WInOCl4 (C2/m)

WInOCl4 was modelled from WTlOBr4 (C2/m; itself a constructed crystal) by replacing Tl by In, then replacing Br by Cl.

How was it computed?
VASP relaxed the cell in r2SCAN+rVV10, with PBE PAW potentials (O, Cl, In_d, W_sv), a 520 eV cutoff, Gaussian smearing of 0.1 eV.

Computing times, on virtual CPUs of a shared Intel Xeon server
Method | k-points | One run
r2SCAN+rVV10 (VASP) | 10×10×5 | 3.3 min on 16 CPUs
OFR2 (VASP) | 10×10×5 | 2 min on 8 CPUs
One run is the wall time to compute the 7-atom cell from scratch, at fixed geometry with those k-points, plus any analysis of its bands, orbitals and charges, which differs between methods.

The density of states is a broadened average over interpolated bands, and can be 20% or more from the value at the Fermi level itself. A review of the runs doubts the density of states, as the average over energy may be far from the value at the Fermi level itself, and can even change the other way.

Where are the atoms?
The crystal is monoclinic (C2/m). Its primitive cell in JSON:
{"lattice_angstrom": [[1.9307, -1.8899, 5.6488], [1.93, 1.8907, 5.6488], [-7.3636, -0.0014, -0.0232]], "species": ["O", "Cl", "Cl", "Cl", "Cl", "W", "In"], "fractional": [[0.0, 0.0, 0.5], [0.3512, 0.3512, 0.1944], [0.6488, 0.6488, 0.8056], [0.3591, 0.3591, 0.6616], [0.6409, 0.6409, 0.3384], [0.5, 0.5, 0.5], [0.0, 0.0, 0.0]]}

What does the calculation predict?
Formation energy (eV/atom): r2SCAN+rVV10 gives −1.323
Volume per atom (Å³): r2SCAN+rVV10 gives 22.44
Density of states at E_F (states/eV per atom): r2SCAN+rVV10 gives 0.79

It has no band gap in r2SCAN+rVV10, and the states at the Fermi level are mainly W d. Local-orbital LDA in the program SIESTA disagrees on the volume per atom, giving 20.23 Å³. The hybrid HSE06 in the program VASP has no result, as it failed a test of convergence.